Relaxed surfaces of CoVO4 (Cmcm)

Miller indices refer to the conventional cell with roughly a = 5.5 Å, b = 8.2 Å, c = 5.8 Å. A slab's termination, or an adsorbate's site, needn't be the most stable one. Unless it was free, the lattice is the bulk crystal's, which may come from another functional.

A (011) slab with H added as an adsorbate (Co8HO32V8, net moment 15 μB), relaxed in r2SCAN+U with the first 16 atoms held:
49
Lattice="5.4507 0 0 0 9.9624 0 0 0 23.9295" pbc="T T F"
O 0.038 1.362 5.829
O 0.036 6.403 5.971
O 4.129 8.897 6.082
O 1.435 8.959 6.106
V 0.029 8.065 6.593
Co 2.717 9.678 7.138
Co 5.446 5.14 7.202
V 5.429 1.685 7.369
O 5.424 3.404 7.503
O 3.897 0.966 8.043
O 1.409 0.973 8.161
O 5.448 8.017 8.269
O 2.7 3.315 8.448
O 4.161 5.747 8.52
O 1.274 5.751 8.528
O 2.724 8.262 8.473
V 2.715 4.857 9.055
Co 2.689 1.667 9.404
Co 5.441 6.683 9.596
V 2.708 8.406 10.104
O 2.71 0.066 10.409
O 3.968 2.346 10.686
O 1.456 2.355 10.708
O 2.717 4.751 10.692
O 5.445 5.199 10.723
O 4.187 7.588 10.729
O 1.238 7.596 10.757
O 5.437 9.885 11.043
V 5.433 1.547 11.338
Co 2.716 3.276 11.846
Co 5.41 8.27 12.029
V 5.445 5.099 12.367
O 1.42 4.211 12.901
O 4.026 4.203 12.886
O 5.436 1.693 12.981
O 5.41 6.65 12.992
O 2.722 1.948 13.176
O 4.078 8.95 13.238
O 1.174 8.981 13.402
O 2.655 6.688 13.905
V 2.702 8.302 14.069
Co 2.734 4.82 14.225
Co 0.041 0.33 14.319
V 2.771 1.899 14.854
O 4.12 0.849 15.356
O 1.415 1.017 15.388
O 2.815 3.449 15.523
O 2.838 8.497 15.798
H 3.191 9.381 16.036

A (011) slab with H added as an adsorbate (Co8HO32V8, net moment 19 μB), relaxed in r2SCAN+U with the first 16 atoms held:
49
Lattice="5.4507 0 0 0 9.9624 0 0 0 23.9295" pbc="T T F"
O 0.038 1.362 5.829
O 0.036 6.403 5.971
O 4.129 8.897 6.082
O 1.435 8.959 6.106
V 0.029 8.065 6.593
Co 2.717 9.678 7.138
Co 5.446 5.14 7.202
V 5.429 1.685 7.369
O 5.424 3.404 7.503
O 3.897 0.966 8.043
O 1.409 0.973 8.161
O 5.448 8.017 8.269
O 2.7 3.315 8.448
O 4.161 5.747 8.52
O 1.274 5.751 8.528
O 2.724 8.262 8.473
V 2.715 4.86 9.056
Co 2.69 1.664 9.417
Co 5.435 6.695 9.603
V 2.701 8.402 10.098
O 2.709 0.084 10.437
O 1.466 2.398 10.741
O 3.961 2.388 10.729
O 2.719 4.748 10.708
O 1.259 7.583 10.713
O 4.137 7.565 10.701
O 5.442 5.253 10.789
O 5.435 0.062 11.033
V 5.438 1.633 11.397
Co 2.718 3.302 11.864
Co 5.393 8.313 12.098
V 5.449 5.118 12.428
O 3.988 4.227 12.948
O 1.47 4.246 12.955
O 0.032 1.741 13.087
O 5.423 6.581 13.15
O 2.732 1.987 13.297
O 4.033 9.103 13.555
O 1.185 9.053 13.713
Co 2.737 4.908 14.23
O 2.702 6.651 14.228
Co 5.394 0.34 14.333
V 2.683 8.375 14.381
V 2.802 2.025 14.945
O 4.18 1.224 15.475
O 2.758 3.653 15.523
O 1.413 1.057 15.624
O 2.718 8.753 15.946
H 1.793 0.27 16.086
